Relaxed surfaces of Ti2Sn3O10 (P21)

Miller indices refer to the conventional cell with roughly a = 4.7 Å, b = 4.7 Å, c = 15.5 Å, beta = 90.0°. A slab's termination, or an adsorbate's site, needn't be the most stable one. Unless it was free, the lattice is the bulk crystal's, which may come from another functional.

A (110) slab (80 O, 24 Sn and 16 Ti atoms), relaxed in r2SCAN with the first 50 atoms held:
120
Lattice="6.6463 0 0 0.0072 15.5545 0 0 0 27.3112" pbc="T T F"
O 1.177 2.16 11.999
O 3.819 2.155 11.997
Ti 5.912 2.194 11.999
Sn 2.502 3.747 11.99
Sn 5.82 5.342 11.988
O 1.209 5.354 11.992
O 3.788 5.356 11.989
Sn 2.496 6.972 11.99
O 1.208 8.585 11.993
O 3.786 8.586 11.991
Sn 5.82 8.575 11.99
Sn 2.496 10.205 11.992
O 1.229 11.838 11.998
O 3.77 11.835 11.995
Sn 5.821 11.801 11.997
O 1.221 14.809 12.014
O 3.789 14.807 12.009
Ti 2.611 0.713 12.1
Ti 2.508 13.353 12.085
Ti 5.933 14.835 12.107
O 5.836 0.74 13.279
O 5.824 3.712 13.262
O 5.821 6.961 13.279
O 5.822 10.191 13.282
O 5.83 13.392 13.315
O 2.52 0.737 14.035
O 2.504 3.708 14.044
O 2.501 6.961 14.024
O 2.502 10.192 14.026
O 2.51 13.386 13.996
O 0.499 2.154 15.32
Ti 2.592 2.193 15.322
O 4.504 2.159 15.322
Sn 5.828 3.745 15.313
Sn 2.501 5.341 15.312
O 0.468 5.355 15.313
O 4.535 5.353 15.315
Sn 5.823 6.971 15.313
O 0.466 8.584 15.314
Sn 2.5 8.574 15.314
O 4.535 8.584 15.316
Sn 5.823 10.204 15.315
O 0.451 11.833 15.318
Sn 2.502 11.799 15.32
O 4.556 11.837 15.321
O 0.469 14.806 15.332
O 4.548 14.808 15.337
Ti 5.937 0.711 15.423
Ti 5.835 13.352 15.408
Ti 2.613 14.833 15.43
O 2.494 6.943 7.327
O 2.496 10.224 7.362
O 2.491 0.728 7.53
O 2.493 3.668 7.47
O 2.497 13.438 7.523
O 0.415 2.165 8.532
Ti 2.489 2.227 8.547
O 4.568 2.169 8.534
O 0.407 5.364 8.474
Sn 2.495 5.373 8.549
O 4.584 5.363 8.475
O 0.405 8.587 8.47
Sn 2.497 8.577 8.457
O 4.589 8.586 8.46
O 4.606 11.833 8.549
O 0.39 11.832 8.55
Sn 2.5 11.771 8.624
O 0.397 14.811 8.612
Ti 2.495 14.835 8.635
O 4.598 14.805 8.612
Sn 5.819 3.746 8.733
Sn 5.819 6.976 8.698
Sn 5.82 10.217 8.704
Ti 5.804 0.702 8.895
Ti 5.826 13.377 8.875
O 2.499 6.99 9.946
O 2.493 3.805 9.97
O 2.499 10.146 9.968
O 2.503 0.751 10.114
O 2.498 13.308 10.115
O 5.821 0.736 10.722
O 5.825 3.725 10.731
O 5.821 6.963 10.692
O 5.821 10.183 10.703
O 5.827 13.38 10.687
O 2.504 3.723 16.601
O 2.501 6.96 16.63
O 2.502 10.191 16.631
O 2.5 0.739 16.675
O 2.506 13.361 16.702
O 5.84 0.732 17.296
O 5.828 13.307 17.296
O 5.82 3.782 17.377
O 5.825 6.991 17.372
O 5.827 10.162 17.371
Ti 2.49 0.712 18.514
Ti 2.509 13.362 18.531
Sn 2.503 3.756 18.583
Sn 2.502 6.976 18.611
Sn 2.503 10.206 18.616
O 1.253 2.172 18.843
O 3.747 2.167 18.841
Ti 5.82 2.271 18.845
Sn 5.825 5.388 18.755
Sn 5.829 11.743 18.762
O 1.291 11.833 18.828
O 3.718 11.833 18.828
O 1.281 14.802 18.795
O 3.731 14.807 18.785
Ti 5.828 14.838 18.829
O 1.265 5.361 18.857
O 3.739 5.363 18.863
O 1.271 8.585 18.868
O 3.735 8.585 18.867
Sn 5.826 8.57 18.854
O 5.82 0.749 19.878
O 5.823 3.697 19.895
O 5.827 13.414 19.886
O 5.828 6.941 19.994
O 5.827 10.194 19.997
